Relaxed structures: P4/mmm CoPt(100) on P-6m2 WC(10-10)

5 cells of CoPt(100) on 6 of WC(10-10), with [021] along [1-216]; the film is strained by +3.1% and −3.4% in the plane and +0.2% along its normal. The learned potential PET-MAD placed the film on the substrate, for up to three pairs of terminations. DFT then relaxed up to 6 Å on each side of the interface, with the rest of the substrate held and the rest of the film rigid, and the same atoms of each slab alone.

The interface (30 C, 25 Co, 25 Pt and 30 W atoms), relaxed in r2SCAN+rVV10:
110
Lattice="5.6658 2.9049 0 -5.6658 5.8098 0 0 0 38.4" pbc="T T F"
W -0.002 2.905 7.027
W 2.83 2.905 7.027
W 5.663 2.904 7.027
W -2.835 5.809 7.027
W -0.002 5.809 7.027
W 2.83 5.809 7.027
C 1.413 1.452 7.753
C -1.42 4.357 7.753
C 1.413 4.357 7.753
C 4.246 4.357 7.753
C -1.42 7.262 7.753
C 1.413 7.262 7.753
W -0.001 1.453 9.458
W 2.831 1.452 9.458
W -2.834 4.357 9.458
W -0.002 4.357 9.458
W 2.831 4.357 9.458
W -0.001 7.262 9.458
C -1.421 2.905 10.314
C 1.411 2.905 10.314
C 4.244 2.905 10.314
C -4.254 5.81 10.314
C -1.422 5.81 10.314
C 1.411 5.81 10.314
W 0 0 11.988
W -2.833 2.905 11.988
W 0 2.905 11.988
W 2.833 2.905 11.988
W -2.833 5.81 11.988
W 0 5.81 11.988
C -1.416 1.453 12.826
C 1.416 1.452 12.826
C -4.249 4.357 12.826
C -1.416 4.357 12.826
C 1.416 4.357 12.826
C -1.416 7.262 12.826
W -0.01 1.451 14.509
W 2.825 1.455 14.511
W 2.827 4.347 14.506
W -2.84 4.355 14.499
W -0.009 4.36 14.504
W -0.011 7.258 14.509
C -1.424 2.903 15.348
C 1.409 2.9 15.342
C -4.271 5.805 15.326
C 1.401 5.808 15.328
C 4.237 2.903 15.38
C -1.423 5.809 15.357
W -0.022 2.914 17.024
W 5.657 2.9 17.04
W -2.871 5.801 16.994
W 2.822 5.805 16.993
W 2.816 2.898 17.07
W -0.024 5.81 17.054
C 1.405 4.359 17.622
C 1.359 1.464 17.718
C 1.442 7.223 17.712
C -1.523 4.389 17.835
C -1.453 7.23 17.825
C -1.387 1.458 17.941
Co 0.262 1.64 19.283
Co -3.1 3.924 19.274
Co -1.809 5.888 19.346
Co 1.215 3.942 19.369
Co -0.886 8.137 19.478
Pt 3.537 4.48 20.197
Pt 2.495 2.086 20.521
Pt 0.407 6.072 20.486
Pt -0.904 3.81 20.604
Pt -4.306 5.596 20.604
Co 0.211 1.786 21.85
Co -3.135 3.527 21.903
Co 1.396 4.082 21.902
Co -2.005 5.824 21.878
Co -0.896 8.156 21.899
Pt 3.644 4.379 23.106
Pt 2.504 2.061 23.194
Pt -0.886 3.797 23.221
Pt -4.292 5.549 23.22
Pt 0.241 6.13 23.179
Co 0.241 1.767 24.502
Co -3.158 3.51 24.502
Co 1.374 4.091 24.502
Co -2.025 5.833 24.502
Co -0.892 8.158 24.502
Pt 2.508 2.057 25.841
Pt -0.892 3.8 25.841
Pt 3.641 4.381 25.841
Pt -4.291 5.543 25.841
Pt 0.241 6.124 25.841
Co 0.241 1.767 27.179
Co -3.158 3.51 27.179
Co 1.374 4.091 27.179
Co -2.025 5.833 27.179
Co -0.892 8.158 27.179
Pt 2.508 2.057 28.517
Pt -0.892 3.8 28.517
Pt 3.641 4.381 28.517
Pt -4.291 5.543 28.517
Pt 0.241 6.124 28.517
Co 0.241 1.767 29.855
Co -3.158 3.51 29.855
Co 1.374 4.091 29.855
Co -2.025 5.833 29.855
Co -0.892 8.158 29.855
Pt 2.508 2.057 31.193
Pt -0.892 3.8 31.193
Pt 3.641 4.381 31.193
Pt -4.291 5.543 31.193
Pt 0.241 6.124 31.193

The strained slab of P4/mmm CoPt(100) alone (25 Co and 25 Pt atoms), relaxed in r2SCAN+rVV10:
50
Lattice="5.6658 2.9049 0 -5.6658 5.8098 0 0 0 25.6" pbc="T T F"
Co 0.188 1.772 7.089
Co -3.211 3.515 7.089
Co 1.321 4.096 7.089
Co -2.078 5.839 7.089
Co -0.945 8.163 7.089
Pt 2.453 2.066 8.096
Pt -0.946 3.809 8.096
Pt 3.586 4.39 8.096
Pt -4.346 5.552 8.096
Pt 0.187 6.133 8.096
Co 0.185 1.761 9.544
Co -3.215 3.503 9.544
Co 1.318 4.085 9.544
Co -2.082 5.827 9.544
Co -0.949 8.151 9.544
Pt 2.451 2.05 10.821
Pt -0.948 3.793 10.821
Pt 3.584 4.374 10.821
Pt -4.348 5.536 10.821
Pt 0.185 6.117 10.821
Co 0.185 1.764 12.131
Co -3.214 3.506 12.131
Co 1.318 4.088 12.131
Co -2.081 5.83 12.131
Co -0.948 8.154 12.131
Pt 2.451 2.054 13.469
Pt -0.948 3.797 13.469
Pt 3.585 4.378 13.469
Pt -4.347 5.54 13.469
Pt 0.185 6.121 13.469
Co 0.185 1.764 14.807
Co -3.214 3.506 14.807
Co 1.318 4.088 14.807
Co -2.081 5.83 14.807
Co -0.948 8.154 14.807
Pt 2.451 2.054 16.145
Pt -0.948 3.797 16.145
Pt 3.585 4.378 16.145
Pt -4.347 5.54 16.145
Pt 0.185 6.121 16.145
Co 0.185 1.764 17.484
Co -3.214 3.506 17.484
Co 1.318 4.088 17.484
Co -2.081 5.83 17.484
Co -0.948 8.154 17.484
Pt 2.451 2.054 18.822
Pt -0.948 3.797 18.822
Pt 3.585 4.378 18.822
Pt -4.347 5.54 18.822
Pt 0.185 6.121 18.822

The interface (30 C, 25 Co, 25 Pt and 30 W atoms), relaxed in r2SCAN+rVV10:
110
Lattice="5.6658 2.9049 0 -5.6658 5.8098 0 0 0 38.4" pbc="T T F"
W -0.002 2.905 6.904
W 2.83 2.905 6.904
W 5.663 2.904 6.904
W -2.835 5.809 6.904
W -0.002 5.809 6.904
W 2.83 5.809 6.904
C 1.413 1.452 7.631
C -1.42 4.357 7.631
C 1.413 4.357 7.631
C 4.246 4.357 7.631
C -1.42 7.262 7.631
C 1.413 7.262 7.631
W -0.001 1.453 9.335
W 2.831 1.452 9.335
W -2.834 4.357 9.335
W -0.002 4.357 9.335
W 2.831 4.357 9.335
W -0.001 7.262 9.335
C -1.421 2.905 10.191
C 1.411 2.905 10.191
C 4.244 2.905 10.191
C -4.254 5.81 10.191
C -1.422 5.81 10.191
C 1.411 5.81 10.191
W 0 0 11.866
W -2.833 2.905 11.866
W 0 2.905 11.866
W 2.833 2.905 11.866
W -2.833 5.81 11.866
W 0 5.81 11.866
C -1.416 1.453 12.704
C 1.416 1.452 12.704
C -4.249 4.357 12.704
C -1.416 4.357 12.704
C 1.416 4.357 12.704
C -1.416 7.262 12.704
W 0 1.453 14.378
W 2.831 1.456 14.384
W -2.833 4.358 14.379
W 0.001 4.362 14.376
W 2.834 4.354 14.384
W -0.002 7.258 14.376
C -1.409 2.909 15.215
C 1.421 2.905 15.225
C 4.245 2.905 15.225
C -4.257 5.807 15.215
C -1.415 5.812 15.213
C 1.416 5.808 15.213
W -2.825 2.903 16.89
W -0.001 2.911 16.888
W 2.833 2.905 16.936
W -2.842 5.813 16.889
W 0 5.81 16.894
W 0.001 8.71 16.889
C 1.36 1.45 17.626
C -1.361 1.457 17.626
C -1.445 4.4 17.605
C 1.421 4.351 17.578
C 1.445 7.221 17.607
C -1.422 7.269 17.579
Pt -0.001 1.457 19.33
Pt -1.902 5.255 19.418
Pt 1.911 6.373 19.422
Pt 1.134 3.856 19.508
Pt -1.142 7.777 19.507
Co 2.265 1.758 20.787
Co 3.395 4.067 20.787
Co -1.115 3.402 20.918
Co -4.556 5.323 20.916
Co 0 5.819 21.014
Pt -0.001 1.459 22.111
Pt -2.301 5.541 22.106
Pt 2.298 6.093 22.109
Pt 1.169 3.768 22.17
Pt -1.175 7.867 22.169
Co 2.253 1.737 23.518
Co -1.123 3.499 23.49
Co 3.408 4.087 23.518
Co -4.545 5.231 23.492
Co -0.002 5.819 23.469
Pt -0.002 1.463 24.803
Pt 1.131 3.787 24.803
Pt -2.268 5.53 24.803
Pt 2.265 6.111 24.803
Pt -1.135 7.854 24.803
Co 2.265 1.753 26.141
Co -1.135 3.496 26.141
Co 3.398 4.077 26.141
Co -4.534 5.239 26.141
Co -0.002 5.82 26.141
Pt -0.002 1.463 27.479
Pt 1.131 3.787 27.479
Pt -2.268 5.53 27.479
Pt 2.265 6.111 27.479
Pt -1.135 7.854 27.479
Co 2.265 1.753 28.817
Co -1.135 3.496 28.817
Co 3.398 4.077 28.817
Co -4.534 5.239 28.817
Co -0.002 5.82 28.817
Pt -0.002 1.463 30.156
Pt 1.131 3.787 30.156
Pt -2.268 5.53 30.156
Pt 2.265 6.111 30.156
Pt -1.135 7.854 30.156
Co 2.265 1.753 31.494
Co -1.135 3.496 31.494
Co 3.398 4.077 31.494
Co -4.534 5.239 31.494
Co -0.002 5.82 31.494

The strained slab of P4/mmm CoPt(100) alone (25 Co and 25 Pt atoms), relaxed in r2SCAN+rVV10:
50
Lattice="5.6658 2.9049 0 -5.6658 5.8098 0 0 0 25.6" pbc="T T F"
Pt -0.003 1.461 6.873
Pt 1.13 3.785 6.873
Pt -2.27 5.528 6.873
Pt 2.263 6.109 6.873
Pt -1.137 7.852 6.873
Co 2.263 1.751 8.162
Co -1.137 3.494 8.162
Co 3.396 4.075 8.162
Co -4.536 5.237 8.162
Co -0.004 5.818 8.162
Pt -0.004 1.461 9.498
Pt 1.129 3.785 9.498
Pt -2.27 5.528 9.498
Pt 2.263 6.109 9.498
Pt -1.137 7.852 9.498
Co 2.263 1.752 10.838
Co -1.136 3.495 10.838
Co 3.396 4.076 10.838
Co -4.536 5.238 10.838
Co -0.003 5.819 10.838
Pt -0.003 1.461 12.131
Pt 1.13 3.785 12.131
Pt -2.27 5.528 12.131
Pt 2.263 6.109 12.131
Pt -1.137 7.852 12.131
Co 2.263 1.752 13.469
Co -1.137 3.495 13.469
Co 3.396 4.076 13.469
Co -4.536 5.238 13.469
Co -0.003 5.819 13.469
Pt -0.003 1.461 14.807
Pt 1.13 3.785 14.807
Pt -2.27 5.528 14.807
Pt 2.263 6.109 14.807
Pt -1.137 7.852 14.807
Co 2.263 1.752 16.145
Co -1.137 3.495 16.145
Co 3.396 4.076 16.145
Co -4.536 5.238 16.145
Co -0.003 5.819 16.145
Pt -0.003 1.461 17.484
Pt 1.13 3.785 17.484
Pt -2.27 5.528 17.484
Pt 2.263 6.109 17.484
Pt -1.137 7.852 17.484
Co 2.263 1.752 18.822
Co -1.137 3.495 18.822
Co 3.396 4.076 18.822
Co -4.536 5.238 18.822
Co -0.003 5.819 18.822
